Relaxed crystal structures

N2O (Pnma), relaxed in optB86b-vdW:
{"group": "Pnma", "cell": {"a": 6.504, "b": 5.261, "c": 5.473}, "sites": [["N", "4c", 0.1203, 0.25, 0.3538], ["N", "4c", 0.1291, 0.25, 1.1462], ["O", "4c", 0.11, 0.25, 0.5711]]}

LiMgN (Pnma), relaxed in optB86b-vdW:
{"group": "Pnma", "cell": {"a": 7.173, "b": 3.489, "c": 5.003}, "sites": [["Li", "4c", 0.0961, 0.25, 0.529], ["Mg", "4c", 0.144, 0.25, 0.0209], ["N", "4c", 0.3803, 0.25, 0.2686]]}

SiPN (Pnma), relaxed in optB86b-vdW:
{"group": "Pnma", "cell": {"a": 11.828, "b": 3.025, "c": 4.766}, "sites": [["Si", "4c", 0.2984, 0.25, 0.1714], ["P", "4c", 0.4936, 0.25, 0.1672], ["N", "4c", 0.2497, 0.25, 0.518]]}

ThNF (Pnma), relaxed in optB86b-vdW:
{"group": "Pnma", "cell": {"a": 8.022, "b": 3.999, "c": 5.776}, "sites": [["Th", "4c", 0.3698, 0.25, 0.2963], ["N", "4c", 0.1394, 0.25, 0.0212], ["F", "4c", 0.0991, 0.25, 0.5202]]}

PaON (Pnma), relaxed in optB86b-vdW:
{"group": "Pnma", "cell": {"a": 7.623, "b": 3.819, "c": 5.414}, "sites": [["Pa", "4c", 0.374, 0.25, 0.2632], ["N", "4c", 0.1298, 0.25, 0.0128], ["O", "4c", 0.118, 0.25, 0.5129]]}

HfNH (Pnma), relaxed in optB86b-vdW:
{"group": "Pnma", "cell": {"a": 7.359, "b": 3.418, "c": 4.995}, "sites": [["Hf", "4c", 0.3909, 0.25, 0.2742], ["N", "4c", 0.1579, 0.25, 0.0297], ["H", "4c", 0.0463, 0.25, 0.5577]]}

PaNS (Pnma), relaxed in optB86b-vdW:
{"group": "Pnma", "cell": {"a": 6.679, "b": 3.774, "c": 7.799}, "sites": [["Pa", "4c", 0.1928, 0.25, 0.1], ["N", "4c", 0.3659, 0.25, 0.4536], ["S", "4c", 0.9764, 0.25, 0.6673]]}

HfNI (Pmmn), relaxed in optB86b-vdW:
{"group": "Pmmn", "origin": 2, "cell": {"a": 3.701, "b": 4.112, "c": 9.394}, "sites": [["Hf", "2a", 0.25, 0.25, 0.0885], ["N", "2b", 0.25, 0.75, 0.0284], ["I", "2b", 0.25, 0.75, 0.6682]]}

NaGeN (Pnma), relaxed in optB86b-vdW:
{"group": "Pnma", "cell": {"a": 11.897, "b": 3.086, "c": 5.062}, "sites": [["Na", "4c", 0.5789, 0.25, 0.7354], ["Ge", "4c", 0.3183, 0.25, 0.7408], ["N", "4c", 0.2704, 0.25, 0.1104]]}
